Relaxed surfaces of Te3Ra5Sb4 (P-3m1)

Miller indices refer to the conventional cell with roughly a = 5.1 Å, c = 22.3 Å. A slab's termination, or an adsorbate's site, needn't be the most stable one. Unless it was free, the lattice is the bulk crystal's, which may come from another functional.

A (01-12) slab (15 Ra, 12 Sb and 9 Te atoms), relaxed in r2SCAN+rVV10:
36
Lattice="5.1217 0 0 0 24.1796 0 0 0 27.6999" pbc="T T F"
Sb 0 4.531 8.271
Ra 2.561 7.086 8.726
Sb 0 19.055 8.753
Ra 2.561 21.613 9.189
Te 0 9.523 9.253
Te 0 24.034 9.733
Ra 2.561 11.953 9.903
Ra 2.561 2.313 10.155
Te 0 14.37 10.328
Ra 2.561 16.825 10.657
Sb 0 4.869 10.986
Sb 0 19.413 11.46
Sb 2.561 5.972 12.177
Sb 2.561 20.542 12.645
Ra 0 8.787 12.726
Ra 0 23.388 13.197
Te 2.561 11.205 13.382
Te 2.561 1.627 13.85
Ra 0 13.717 13.85
Te 2.561 16.229 14.318
Ra 0 4.046 14.503
Ra 0 18.647 14.974
Sb 2.561 6.892 15.055
Sb 2.561 21.462 15.523
Sb 0 8.022 16.24
Sb 0 22.565 16.714
Ra 2.561 10.61 17.043
Te 0 13.064 17.372
Ra 2.561 0.942 17.545
Ra 2.561 15.482 17.797
Te 0 3.4 17.967
Te 0 17.912 18.447
Ra 2.561 5.821 18.511
Sb 0 8.379 18.946
Ra 2.561 20.349 18.973
Sb 0 22.903 19.429

A (01-12) slab with Ra5Sb2Te3 beyond the crystal's formula (30 Ra, 22 Sb and 18 Te atoms), relaxed in r2SCAN+rVV10:
70
Lattice="5.1217 0 0 0 48.3593 0 0 0 27.6999" pbc="T T F"
Sb 0 4.617 8.296
Ra 2.561 31.501 8.672
Sb 0 43.3 8.669
Ra 2.561 7.158 8.794
Sb 0 19.152 9.031
Te 0 33.814 8.969
Ra 2.561 45.859 9.138
Te 0 9.607 9.355
Ra 2.561 21.677 9.456
Te 0 48.274 9.715
Ra 2.561 36.278 9.751
Te 0 24.174 9.931
Ra 2.561 12.012 10.039
Ra 2.561 2.367 10.159
Te 0 38.617 10.182
Sb 0 29.274 10.448
Te 0 14.443 10.504
Ra 2.561 26.548 10.469
Ra 2.561 41.108 10.542
Ra 2.561 16.893 10.869
Sb 0 4.909 11.018
Sb 0 43.641 11.386
Sb 0 19.48 11.76
Sb 2.561 30.08 11.835
Sb 2.561 6.004 12.219
Ra 0 32.917 12.504
Sb 2.561 44.744 12.583
Ra 0 8.8 12.816
Sb 2.561 20.685 12.898
Te 2.561 35.339 13.149
Ra 0 47.577 13.17
Ra 0 23.309 13.425
Te 2.561 11.236 13.512
Ra 0 37.892 13.703
Te 2.561 1.627 13.85
Te 2.561 25.807 13.85
Ra 0 13.722 13.997
Te 2.561 40.378 14.188
Ra 0 28.305 14.275
Ra 0 4.037 14.53
Te 2.561 16.275 14.551
Sb 2.561 30.929 14.802
Ra 0 42.814 14.884
Sb 2.561 6.87 15.117
Ra 0 18.697 15.196
Sb 2.561 45.609 15.48
Sb 2.561 21.533 15.865
Sb 0 32.133 15.94
Sb 0 7.973 16.314
Sb 0 46.705 16.682
Ra 2.561 34.721 16.831
Ra 2.561 10.506 17.158
Ra 2.561 25.065 17.231
Te 0 37.171 17.196
Sb 0 22.34 17.252
Ra 2.561 0.887 17.541
Te 0 12.997 17.518
Ra 2.561 39.602 17.661
Te 0 27.44 17.769
Ra 2.561 15.335 17.949
Te 0 3.34 17.985
Ra 2.561 29.937 18.244
Te 0 42.007 18.345
Ra 2.561 5.755 18.562
Te 0 17.8 18.731
Sb 0 32.462 18.669
Ra 2.561 44.456 18.906
Sb 0 8.314 19.031
Ra 2.561 20.113 19.028
Sb 0 46.997 19.404

A (01-12) slab with Sb2 beyond the crystal's formula (30 Ra, 26 Sb and 18 Te atoms), relaxed in r2SCAN+rVV10:
74
Lattice="5.1217 0 0 0 48.3593 0 0 0 30.1274" pbc="T T F"
Sb 0 5.55 7.89
Sb 2.561 5.956 9.092
Sb 2.561 30.383 9.499
Ra 0 8.806 9.874
Sb 2.561 20.717 9.927
Ra 0 32.936 9.974
Sb 2.561 44.894 10.096
Te 2.561 11.207 10.332
Ra 0 23.272 10.381
Te 2.561 35.373 10.517
Ra 0 47.484 10.457
Te 2.561 25.692 10.939
Ra 0 13.626 11.024
Te 2.561 1.536 11.062
Ra 0 37.802 11.178
Ra 0 28.147 11.371
Ra 0 3.969 11.457
Te 2.561 16.028 11.476
Te 2.561 40.219 11.627
Ra 0 18.48 11.819
Sb 2.561 6.769 11.896
Ra 0 42.678 11.976
Sb 2.561 30.698 12.216
Sb 2.561 21.058 12.637
Sb 2.561 45.307 12.799
Sb 0 7.626 13.412
Sb 0 31.795 13.415
Ra 2.561 10.408 13.82
Sb 0 22.176 13.83
Sb 0 46.441 13.9
Ra 2.561 34.609 13.981
Ra 2.561 25.019 14.398
Ra 2.561 0.827 14.51
Te 0 12.818 14.494
Te 0 37.025 14.653
Ra 2.561 15.336 14.991
Te 0 3.255 15.064
Te 0 27.434 15.064
Ra 2.561 39.533 15.136
Te 0 17.844 15.475
Ra 2.561 5.682 15.618
Te 0 42.05 15.633
Ra 2.561 29.85 15.729
Ra 2.561 20.259 16.146
Sb 0 8.428 16.228
Sb 0 32.692 16.298
Ra 2.561 44.46 16.308
Sb 0 23.073 16.712
Sb 0 47.242 16.715
Sb 2.561 9.562 17.328
Sb 2.561 33.811 17.49
Sb 2.561 24.17 17.911
Ra 0 12.191 18.151
Sb 2.561 48.099 18.232
Ra 0 36.388 18.308
Te 2.561 14.649 18.5
Ra 0 2.54 18.671
Te 2.561 38.841 18.652
Ra 0 26.721 18.757
Ra 0 17.066 18.949
Te 2.561 4.973 19.065
Ra 0 41.242 19.104
Te 2.561 29.177 19.189
Te 2.561 19.496 19.611
Ra 0 7.385 19.67
Ra 0 31.596 19.747
Te 2.561 43.661 19.795
Sb 2.561 9.974 20.031
Ra 0 21.932 20.153
Sb 2.561 34.151 20.2
Ra 0 46.062 20.254
Sb 2.561 24.485 20.629
Sb 2.561 0.553 21.036
Sb 0 0.959 22.238

A (01-12) slab with Ra5Sb2Te3 beyond the crystal's formula (15 Ra, 10 Sb and 9 Te atoms), relaxed in r2SCAN+rVV10:
34
Lattice="5.1217 0 0 0 24.1796 0 0 0 26.6335" pbc="T T F"
Ra 2.561 7.406 8.208
Sb 0 19.217 8.426
Te 0 9.73 8.535
Ra 2.561 21.744 8.878
Ra 2.561 12.168 9.35
Te 0 0.053 9.387
Te 0 14.517 9.831
Ra 2.561 2.422 9.945
Sb 0 5.164 9.939
Ra 2.561 17.003 10.241
Sb 0 19.54 11.164
Sb 2.561 5.93 11.338
Ra 0 8.749 12.052
Sb 2.561 20.7 12.306
Te 2.561 11.192 12.735
Ra 0 23.309 12.871
Te 2.561 1.627 13.317
Ra 0 13.717 13.317
Ra 0 4.125 13.762
Te 2.561 16.242 13.898
Sb 2.561 6.734 14.328
Ra 0 18.685 14.581
Sb 2.561 21.505 15.295
Sb 0 7.894 15.469
Ra 2.561 10.431 16.392
Ra 2.561 0.833 16.688
Sb 0 22.27 16.695
Te 0 12.917 16.803
Te 0 3.202 17.246
Ra 2.561 15.266 17.284
Ra 2.561 5.69 17.756
Te 0 17.705 18.098
Sb 0 8.217 18.207
Ra 2.561 20.028 18.426

A (01-12) slab with Ra2Sb2Te2 beyond the crystal's formula (32 Ra, 26 Sb and 20 Te atoms), relaxed in r2SCAN+rVV10:
78
Lattice="5.1217 0 0 0 48.3593 0 0 0 31.1921" pbc="T T F"
Te 2.561 13.263 8.256
Ra 0 15.349 8.721
Sb 2.561 18.267 9.138
Sb 0 28.696 10.029
Sb 0 4.584 10.059
Sb 0 19.041 10.211
Ra 2.561 31.284 10.381
Ra 2.561 7.199 10.45
Sb 0 43.301 10.451
Te 0 33.712 10.883
Ra 2.561 45.851 10.908
Ra 2.561 21.694 10.974
Te 0 9.508 11.127
Ra 2.561 12.032 11.441
Te 0 24.077 11.47
Ra 2.561 36.169 11.47
Te 0 48.266 11.474
Ra 2.561 2.36 11.921
Ra 2.561 26.533 11.919
Te 0 38.578 11.941
Te 0 14.545 12.252
Ra 2.561 41.018 12.348
Ra 2.561 16.916 12.731
Sb 0 29.122 12.734
Sb 0 4.924 12.761
Sb 0 19.67 13.115
Sb 0 43.627 13.157
Sb 2.561 30.251 13.829
Sb 2.561 5.996 13.954
Ra 0 33.009 14.371
Sb 2.561 44.734 14.361
Ra 0 8.863 14.527
Sb 2.561 20.566 14.533
Ra 0 23.368 14.942
Te 2.561 35.419 14.923
Ra 0 47.569 14.929
Te 2.561 11.233 15.218
Ra 0 37.943 15.48
Te 2.561 1.627 15.596
Te 2.561 25.807 15.596
Ra 0 13.671 15.712
Te 2.561 40.38 15.974
Ra 0 4.045 16.263
Te 2.561 16.195 16.269
Ra 0 28.246 16.251
Sb 2.561 31.048 16.659
Ra 0 42.751 16.665
Sb 2.561 6.88 16.831
Ra 0 18.605 16.821
Sb 2.561 45.618 17.238
Sb 2.561 21.363 17.363
Sb 0 7.987 18.035
Sb 0 31.944 18.077
Sb 0 46.69 18.431
Sb 0 22.491 18.458
Ra 2.561 34.698 18.461
Ra 2.561 10.596 18.845
Te 0 37.069 18.94
Ra 2.561 0.894 19.271
Te 0 13.036 19.251
Ra 2.561 25.081 19.273
Te 0 3.348 19.718
Ra 2.561 15.445 19.722
Te 0 27.537 19.722
Ra 2.561 39.582 19.751
Te 0 42.105 20.066
Ra 2.561 29.92 20.218
Ra 2.561 5.763 20.284
Te 0 17.902 20.309
Sb 0 8.313 20.741
Ra 2.561 44.415 20.742
Ra 2.561 20.33 20.811
Sb 0 32.573 20.981
Sb 0 47.029 21.133
Sb 0 22.917 21.163
Sb 2.561 33.347 22.054
Ra 0 36.265 22.471
Te 2.561 38.351 22.937

A (01-12) slab with Ra4Sb2Te4 beyond the crystal's formula (34 Ra, 26 Sb and 22 Te atoms), relaxed in r2SCAN+rVV10:
82
Lattice="5.1217 0 0 0 48.3593 0 0 0 33.6574" pbc="T T F"
Te 0 10.21 7.903
Ra 2.561 12.398 8.361
Te 0 14.995 9.143
Ra 2.561 17.238 9.812
Sb 0 19.982 10.256
Ra 0 8.984 10.999
Sb 2.561 20.862 11.281
Sb 2.561 30.431 11.303
Sb 2.561 6.39 11.565
Ra 0 33.001 11.706
Te 2.561 11.446 11.901
Ra 0 23.446 12.096
Te 2.561 35.438 12.265
Sb 2.561 44.994 12.306
Ra 0 47.532 12.296
Ra 0 13.857 12.495
Te 2.561 1.641 12.641
Te 2.561 25.806 12.67
Ra 0 37.864 12.898
Ra 0 4.129 13.124
Te 2.561 16.33 13.234
Ra 0 28.251 13.16
Te 2.561 40.271 13.472
Ra 0 18.734 13.827
Sb 2.561 30.827 14.018
Ra 0 42.707 13.953
Sb 2.561 21.403 14.235
Sb 2.561 6.684 14.274
Sb 0 8.016 14.95
Sb 2.561 45.352 15.034
Sb 0 31.912 15.143
Ra 2.561 10.649 15.258
Sb 0 22.254 15.66
Ra 2.561 34.604 15.73
Sb 0 46.666 15.82
Ra 2.561 0.948 16.051
Te 0 12.937 16.116
Ra 2.561 25.023 16.127
Te 0 37.027 16.338
Ra 2.561 15.385 16.711
Te 0 3.255 16.829
Te 0 27.434 16.829
Ra 2.561 39.484 16.947
Te 0 17.842 17.32
Ra 2.561 29.845 17.531
Te 0 41.931 17.541
Ra 2.561 5.561 17.607
Sb 0 8.202 17.837
Ra 2.561 20.264 17.928
Sb 0 32.615 17.997
Ra 2.561 44.219 18.399
Sb 0 22.956 18.515
Sb 2.561 9.516 18.624
Sb 0 46.852 18.707
Sb 2.561 33.466 19.422
Sb 2.561 48.184 19.383
Sb 2.561 24.041 19.639
Ra 0 12.161 19.704
Ra 0 36.134 19.83
Te 2.561 14.597 20.186
Te 2.561 38.539 20.424
Ra 0 2.38 20.534
Ra 0 26.617 20.497
Ra 0 17.004 20.759
Te 2.561 4.868 21.016
Te 2.561 29.062 20.988
Ra 0 41.011 21.162
Ra 0 7.336 21.362
Sb 2.561 9.874 21.351
Te 2.561 19.43 21.392
Ra 0 31.423 21.561
Te 2.561 43.422 21.757
Ra 0 21.867 21.951
Sb 2.561 0.119 22.092
Sb 2.561 24.437 22.354
Sb 2.561 34.007 22.377
Ra 0 45.884 22.658
Sb 0 34.887 23.401
Ra 2.561 37.63 23.846
Te 0 39.873 24.514
Ra 2.561 42.471 25.296
Te 0 44.659 25.754

A (01-12) slab with Ra6Sb6Te2 beyond the crystal's formula (26 Ra, 22 Sb and 14 Te atoms), relaxed in r2SCAN+rVV10:
62
Lattice="5.1217 0 0 0 48.3593 0 0 0 27.6999" pbc="T T F"
Sb 0 4.655 8.302
Sb 0 43.139 8.727
Ra 2.561 7.181 8.775
Sb 0 19.274 8.906
Ra 2.561 45.84 9.128
Ra 2.561 21.807 9.323
Te 0 9.672 9.367
Te 0 48.242 9.69
Te 0 24.306 9.827
Ra 2.561 12.074 10.006
Ra 2.561 2.377 10.139
Te 0 14.528 10.363
Ra 2.561 26.676 10.448
Ra 2.561 17.079 10.725
Ra 2.561 41.448 10.689
Sb 0 29.295 10.807
Sb 0 4.909 11.039
Sb 0 43.759 11.465
Sb 0 19.626 11.638
Sb 2.561 30.332 11.676
Sb 2.561 6.073 12.18
Sb 2.561 44.813 12.595
Sb 2.561 20.724 12.74
Ra 0 32.874 12.675
Ra 0 8.825 12.794
Ra 0 47.579 13.171
Ra 0 23.343 13.286
Te 2.561 35.295 13.277
Te 2.561 11.366 13.594
Te 2.561 1.627 13.85
Ra 0 13.978 13.75
Te 2.561 25.807 13.85
Ra 0 37.636 13.95
Te 2.561 40.248 14.106
Te 2.561 16.319 14.423
Ra 0 28.27 14.414
Ra 0 4.034 14.529
Ra 0 42.789 14.906
Ra 0 18.74 15.025
Sb 2.561 30.89 14.96
Sb 2.561 6.8 15.105
Sb 2.561 45.54 15.52
Sb 2.561 21.282 16.024
Sb 0 31.988 16.062
Sb 0 7.854 16.234
Sb 0 46.705 16.66
Sb 0 22.319 16.893
Ra 2.561 10.166 17.011
Ra 2.561 34.535 16.975
Ra 2.561 24.937 17.252
Te 0 37.086 17.337
Ra 2.561 0.878 17.561
Ra 2.561 39.54 17.694
Te 0 27.308 17.873
Te 0 3.371 18.01
Te 0 41.941 18.333
Ra 2.561 29.807 18.377
Ra 2.561 5.774 18.572
Sb 0 32.34 18.794
Ra 2.561 44.433 18.925
Sb 0 8.474 18.973
Sb 0 46.959 19.398

A (01-12) slab with Ra9Te7 beyond the crystal's formula (34 Ra, 20 Sb and 22 Te atoms), relaxed in r2SCAN+rVV10:
76
Lattice="5.1217 0 0 0 48.3593 0 0 0 33.6574" pbc="T T F"
Te 0 10.391 8.397
Ra 2.561 12.545 8.853
Te 0 15.242 9.679
Ra 2.561 17.355 10.464
Ra 0 33.095 11.438
Ra 0 9.166 11.487
Te 2.561 35.44 11.823
Sb 2.561 45.11 11.78
Sb 2.561 20.642 11.983
Te 2.561 11.486 12.345
Ra 0 23.195 12.3
Ra 0 47.637 12.294
Ra 0 37.909 12.512
Te 2.561 1.738 12.896
Te 2.561 25.655 12.938
Ra 0 13.846 13.024
Te 2.561 40.304 12.994
Sb 2.561 30.844 13.09
Ra 0 28.052 13.397
Ra 0 4.119 13.455
Ra 0 42.802 13.5
Sb 2.561 6.844 13.6
Te 2.561 16.254 13.742
Ra 0 18.682 14.262
Sb 0 31.533 14.491
Sb 2.561 45.352 14.514
Sb 2.561 21.132 14.765
Sb 0 7.688 14.867
Ra 2.561 34.384 15.307
Ra 2.561 10.466 15.718
Sb 0 22.28 15.652
Sb 0 46.466 15.701
Te 0 36.909 15.875
Ra 2.561 0.761 16.359
Te 0 12.906 16.545
Ra 2.561 24.881 16.481
Ra 2.561 39.5 16.452
Te 0 3.255 16.829
Te 0 27.434 16.829
Te 0 41.962 17.113
Ra 2.561 15.368 17.206
Ra 2.561 29.987 17.177
Ra 2.561 5.748 17.299
Te 0 17.959 17.782
Ra 2.561 44.402 17.939
Sb 0 8.402 17.956
Sb 0 32.589 18.006
Ra 2.561 20.485 18.35
Sb 0 47.181 18.79
Sb 2.561 33.737 18.893
Sb 2.561 9.517 19.144
Sb 0 23.335 19.166
Ra 0 36.187 19.395
Te 2.561 38.614 19.916
Sb 2.561 48.025 20.057
Ra 0 2.39 20.203
Ra 0 12.066 20.157
Ra 0 26.816 20.26
Sb 2.561 24.024 20.567
Ra 0 41.023 20.634
Te 2.561 14.565 20.664
Te 2.561 29.214 20.719
Te 2.561 4.771 20.761
Ra 0 16.959 21.145
Te 2.561 43.382 21.312
Ra 0 7.232 21.363
Ra 0 31.674 21.357
Sb 2.561 34.227 21.675
Te 2.561 19.428 21.834
Sb 2.561 9.758 21.877
Ra 0 21.773 22.219
Ra 0 45.703 22.171
Ra 2.561 37.514 23.193
Te 0 39.626 23.978
Ra 2.561 42.323 24.804
Te 0 44.477 25.261

A (01-12) slab with Sb2 beyond the crystal's formula (15 Ra, 14 Sb and 9 Te atoms), relaxed in r2SCAN+rVV10:
38
Lattice="5.1217 0 0 0 24.1796 0 0 0 30.1274" pbc="T T F"
Sb 0 5.607 7.888
Sb 2.561 5.994 9.097
Ra 0 8.846 9.903
Sb 2.561 20.745 10.065
Te 2.561 11.247 10.38
Ra 0 23.334 10.441
Te 2.561 1.563 11.058
Ra 0 13.669 11.085
Ra 0 3.997 11.456
Te 2.561 16.07 11.563
Sb 2.561 6.795 11.904
Ra 0 18.528 11.932
Sb 2.561 21.151 12.768
Sb 0 7.638 13.429
Ra 2.561 10.422 13.859
Sb 0 22.269 13.878
Ra 2.561 0.83 14.503
Te 0 12.83 14.549
Te 0 3.255 15.064
Ra 2.561 15.344 15.064
Ra 2.561 5.679 15.624
Te 0 17.859 15.579
Sb 0 8.42 16.25
Ra 2.561 20.267 16.268
Sb 0 23.051 16.698
Sb 2.561 9.538 17.36
Ra 0 12.161 18.196
Sb 2.561 23.893 18.223
Te 2.561 14.619 18.564
Ra 0 2.513 18.671
Ra 0 17.02 19.043
Te 2.561 4.946 19.07
Ra 0 7.355 19.686
Te 2.561 19.441 19.747
Sb 2.561 9.943 20.063
Ra 0 21.843 20.225
Sb 2.561 0.515 21.03
Sb 0 0.902 22.24

A (01-12) slab with Ra2Sb4Te2 beyond the crystal's formula (32 Ra, 28 Sb and 20 Te atoms), relaxed in r2SCAN+rVV10:
80
Lattice="5.1217 0 0 0 48.3593 0 0 0 32.4248" pbc="T T F"
Te 0 0.465 8.162
Ra 2.561 2.553 8.635
Sb 0 5.465 9.128
Sb 0 29.796 9.054
Sb 2.561 6.178 10.242
Sb 2.561 30.197 10.256
Ra 0 8.834 11.049
Ra 0 33.044 11.059
Sb 2.561 20.751 11.199
Sb 2.561 44.83 11.228
Ra 0 47.514 11.263
Te 2.561 11.231 11.541
Te 2.561 35.438 11.547
Ra 0 23.339 11.581
Te 2.561 1.64 12.17
Ra 0 13.658 12.219
Te 2.561 25.748 12.202
Ra 0 37.863 12.245
Ra 0 28.182 12.608
Ra 0 4.043 12.675
Te 2.561 16.064 12.688
Te 2.561 40.255 12.744
Sb 2.561 6.777 13.146
Ra 0 18.521 13.06
Sb 2.561 30.984 13.066
Ra 0 42.712 13.115
Sb 2.561 21.147 13.904
Sb 2.561 45.4 13.874
Sb 0 7.639 14.616
Sb 0 31.823 14.587
Ra 2.561 10.402 15.017
Sb 0 22.263 15.016
Ra 2.561 34.611 15.02
Sb 0 46.447 14.981
Ra 2.561 0.838 15.59
Ra 2.561 25.008 15.645
Te 0 12.82 15.679
Te 0 37.015 15.716
Te 0 3.255 16.212
Ra 2.561 15.341 16.189
Te 0 27.434 16.212
Ra 2.561 39.527 16.236
Te 0 17.853 16.709
Te 0 42.048 16.745
Ra 2.561 5.671 16.835
Ra 2.561 29.86 16.78
Sb 0 8.421 17.443
Ra 2.561 20.258 17.405
Sb 0 32.605 17.409
Ra 2.561 44.466 17.407
Sb 0 23.045 17.838
Sb 0 47.229 17.809
Sb 2.561 33.722 18.521
Sb 2.561 9.468 18.55
Ra 0 12.156 19.31
Sb 2.561 48.091 19.278
Sb 2.561 23.884 19.358
Ra 0 36.347 19.365
Ra 0 2.466 19.75
Te 2.561 14.613 19.681
Te 2.561 38.805 19.737
Ra 0 26.686 19.817
Ra 0 17.005 20.179
Te 2.561 29.12 20.223
Ra 0 41.21 20.206
Te 2.561 4.869 20.255
Ra 0 31.529 20.844
Te 2.561 19.43 20.878
Te 2.561 43.637 20.884
Ra 0 7.355 21.162
Sb 2.561 10.038 21.197
Sb 2.561 34.118 21.225
Ra 0 21.825 21.366
Ra 0 46.034 21.376
Sb 2.561 0.331 22.182
Sb 2.561 24.672 22.169
Sb 0 1.044 23.297
Sb 0 25.073 23.371
Ra 2.561 3.956 23.79
Te 0 6.044 24.262

A (01-12) slab with Ra4Te4 beyond the crystal's formula (14 Ra, 8 Sb and 10 Te atoms), relaxed in r2SCAN+rVV10:
32
Lattice="5.1217 0 0 0 24.1796 0 0 0 29.5312" pbc="T T F"
Te 0 10.184 8.144
Ra 2.561 12.391 8.521
Te 0 15.03 9.301
Ra 2.561 17.255 10.022
Sb 0 20.127 10.527
Ra 0 9.126 11.274
Sb 2.561 20.71 11.763
Te 2.561 11.439 12.078
Ra 0 23.352 12.488
Ra 0 13.87 12.653
Te 2.561 1.655 12.782
Ra 0 4.059 13.337
Sb 2.561 6.814 13.449
Te 2.561 16.31 13.423
Ra 0 18.708 14.11
Sb 0 7.588 14.705
Sb 2.561 21.474 14.826
Ra 2.561 10.353 15.421
Te 0 12.752 16.109
Sb 0 22.247 16.082
Ra 2.561 0.823 16.194
Te 0 3.227 16.75
Ra 2.561 15.192 16.878
Ra 2.561 5.709 17.043
Te 0 17.622 17.454
Sb 0 8.352 17.768
Ra 2.561 19.935 18.257
Sb 2.561 8.934 19.004
Ra 0 11.806 19.509
Te 2.561 14.031 20.231
Ra 0 16.671 21.01
Te 2.561 18.877 21.387

A (01-12) slab with Ra6Sb8Te2 beyond the crystal's formula (26 Ra, 24 Sb and 14 Te atoms), relaxed in r2SCAN+rVV10:
64
Lattice="5.1217 0 0 0 48.3593 0 0 0 28.8972" pbc="T T F"
Sb 0 16.974 7.666
Sb 2.561 16.944 8.958
Sb 2.561 27.239 8.963
Ra 0 29.802 9.344
Sb 2.561 41.816 9.551
Ra 0 20.121 9.746
Ra 0 44.347 9.933
Te 2.561 32.239 10.068
Te 2.561 22.511 10.26
Te 2.561 46.841 10.43
Ra 0 34.636 10.678
Ra 0 24.979 10.759
Ra 0 0.849 11.037
Te 2.561 37.089 11.048
Ra 0 15.732 11.34
Sb 2.561 3.463 11.393
Ra 0 39.628 11.378
Sb 2.561 18.148 11.61
Sb 2.561 27.536 11.694
Sb 0 4.501 12.258
Sb 2.561 42.181 12.28
Sb 0 28.755 12.671
Ra 2.561 7.041 13.219
Sb 0 19.029 13.44
Sb 0 43.289 13.364
Ra 2.561 31.395 13.534
Ra 2.561 21.768 13.739
Te 0 9.44 13.831
Ra 2.561 45.902 13.894
Te 0 33.974 14.263
Te 0 0 14.449
Te 0 24.18 14.449
Ra 2.561 36.571 14.443
Ra 2.561 11.789 14.454
Te 0 14.385 14.634
Ra 2.561 2.457 15.003
Te 0 38.919 15.066
Ra 2.561 26.591 15.158
Ra 2.561 16.964 15.363
Sb 0 5.07 15.533
Sb 0 29.33 15.457
Ra 2.561 41.318 15.678
Sb 0 19.604 16.226
Sb 2.561 6.178 16.617
Sb 0 43.858 16.639
Sb 2.561 20.824 17.204
Sb 2.561 30.211 17.287
Ra 0 8.731 17.519
Sb 2.561 44.896 17.504
Ra 0 32.627 17.557
Te 2.561 11.27 17.849
Ra 0 47.51 17.86
Ra 0 23.381 18.139
Ra 0 13.723 18.22
Te 2.561 1.518 18.467
Te 2.561 25.848 18.637
Te 2.561 16.12 18.829
Ra 0 4.013 18.964
Ra 0 28.238 19.152
Sb 2.561 6.543 19.347
Ra 0 18.557 19.553
Sb 2.561 21.12 19.935
Sb 2.561 31.415 19.939
Sb 0 31.385 21.232

A (01-12) slab with Ra4Sb2Te4 beyond the crystal's formula (14 Ra, 10 Sb and 10 Te atoms), relaxed in r2SCAN+rVV10:
34
Lattice="5.1217 0 0 0 24.1796 0 0 0 29.5312" pbc="T T F"
Te 0 10.201 8.014
Ra 2.561 12.4 8.49
Te 0 15.026 9.263
Ra 2.561 17.239 10.048
Sb 0 19.9 10.766
Ra 0 8.907 11.104
Sb 2.561 6.3 11.715
Sb 2.561 20.993 11.655
Ra 0 23.613 11.813
Te 2.561 11.345 11.98
Ra 0 13.743 12.575
Te 2.561 1.602 12.749
Ra 0 4.101 13.264
Te 2.561 16.16 13.396
Ra 0 18.464 14.133
Sb 2.561 6.714 14.414
Sb 2.561 21.005 14.577
Sb 0 8.057 14.954
Sb 0 22.347 15.117
Ra 2.561 10.597 15.398
Te 0 12.902 16.135
Ra 2.561 0.781 16.267
Te 0 3.279 16.783
Ra 2.561 15.319 16.957
Te 0 17.717 17.551
Ra 2.561 5.449 17.718
Sb 0 22.762 17.816
Sb 0 8.069 17.877
Ra 2.561 20.154 18.428
Sb 2.561 9.162 18.765
Ra 0 11.822 19.483
Te 2.561 14.036 20.269
Ra 0 16.662 21.042
Te 2.561 18.86 21.517

A (01-12) slab with Sb6 beyond the crystal's formula (30 Ra, 30 Sb and 18 Te atoms), relaxed in r2SCAN+rVV10:
78
Lattice="5.1217 0 0 0 48.3593 0 0 0 30.1274" pbc="T T F"
Sb 0 5.743 7.947
Sb 0 29.672 8.043
Sb 0 19.988 9.002
Sb 2.561 30.396 9.105
Sb 2.561 6.116 9.161
Sb 2.561 21.047 9.843
Ra 0 33.07 9.814
Sb 2.561 45.033 9.917
Ra 0 8.94 10.02
Te 2.561 35.459 10.247
Ra 0 47.613 10.345
Ra 0 23.554 10.429
Te 2.561 11.329 10.553
Ra 0 37.913 10.815
Te 2.561 1.647 11.016
Te 2.561 25.856 11.096
Ra 0 13.725 11.29
Te 2.561 40.317 11.295
Ra 0 4.068 11.475
Ra 0 28.28 11.516
Ra 0 42.781 11.72
Te 2.561 16.102 11.875
Sb 2.561 6.853 11.987
Sb 2.561 31.054 11.991
Ra 0 18.486 12.288
Sb 2.561 45.377 12.632
Sb 2.561 21.222 12.768
Sb 0 31.879 13.388
Sb 0 7.663 13.527
Ra 2.561 34.64 13.724
Sb 0 22.201 13.841
Sb 0 46.48 13.761
Ra 2.561 10.423 14.012
Te 0 37.062 14.256
Ra 2.561 0.844 14.444
Ra 2.561 24.983 14.506
Te 0 12.814 14.752
Ra 2.561 39.585 14.784
Te 0 3.255 15.064
Te 0 27.434 15.064
Ra 2.561 15.283 15.343
Te 0 42.055 15.375
Ra 2.561 29.886 15.621
Ra 2.561 5.665 15.683
Te 0 17.806 15.871
Ra 2.561 44.446 16.116
Sb 0 32.667 16.286
Sb 0 8.389 16.366
Ra 2.561 20.229 16.404
Sb 0 47.206 16.6
Sb 0 22.989 16.739
Sb 2.561 33.646 17.36
Sb 2.561 9.492 17.495
Ra 0 36.382 17.839
Sb 2.561 23.815 18.137
Sb 2.561 48.016 18.14
Te 2.561 38.767 18.253
Ra 0 12.087 18.407
Ra 0 26.588 18.612
Ra 0 2.441 18.653
Te 2.561 14.551 18.833
Ra 0 41.143 18.837
Te 2.561 29.013 19.031
Te 2.561 4.862 19.111
Ra 0 16.956 19.312
Te 2.561 43.539 19.575
Ra 0 31.315 19.698
Ra 0 7.256 19.782
Te 2.561 19.409 19.88
Ra 0 45.928 20.107
Sb 2.561 9.835 20.21
Ra 0 21.798 20.314
Sb 2.561 33.821 20.285
Sb 2.561 0.393 20.967
Sb 2.561 24.472 21.022
Sb 0 34.88 21.125
Sb 0 25.196 22.085
Sb 0 0.766 22.18

A (01-12) slab with Ra7Sb2Te5 beyond the crystal's formula (17 Ra, 10 Sb and 11 Te atoms), relaxed in r2SCAN+rVV10:
38
Lattice="5.1217 0 0 0 24.1796 0 0 0 31.1921" pbc="T T F"
Te 2.561 13.987 8.204
Ra 0 15.949 8.906
Ra 2.561 7.454 10.405
Sb 0 19.19 10.712
Te 0 9.698 10.794
Ra 2.561 12.295 11.191
Ra 2.561 21.727 11.177
Te 0 0.028 11.673
Ra 2.561 2.413 12.22
Sb 0 5.134 12.244
Te 0 14.636 12.201
Ra 2.561 17.008 12.815
Sb 0 19.552 13.474
Sb 2.561 5.964 13.56
Ra 0 8.842 14.241
Sb 2.561 20.683 14.601
Te 2.561 11.246 14.851
Ra 0 23.299 15.17
Te 2.561 1.627 15.596
Ra 0 13.717 15.596
Ra 0 4.136 16.022
Te 2.561 16.188 16.341
Sb 2.561 6.751 16.591
Ra 0 18.592 16.951
Sb 2.561 21.47 17.632
Sb 0 7.883 17.718
Ra 2.561 10.426 18.377
Sb 0 22.301 18.948
Ra 2.561 0.842 18.972
Te 0 12.798 18.991
Te 0 3.227 19.519
Ra 2.561 5.707 20.015
Ra 2.561 15.139 20.001
Te 0 17.736 20.399
Sb 0 8.244 20.48
Ra 2.561 19.98 20.787
Ra 0 11.485 22.286
Te 2.561 13.447 22.988
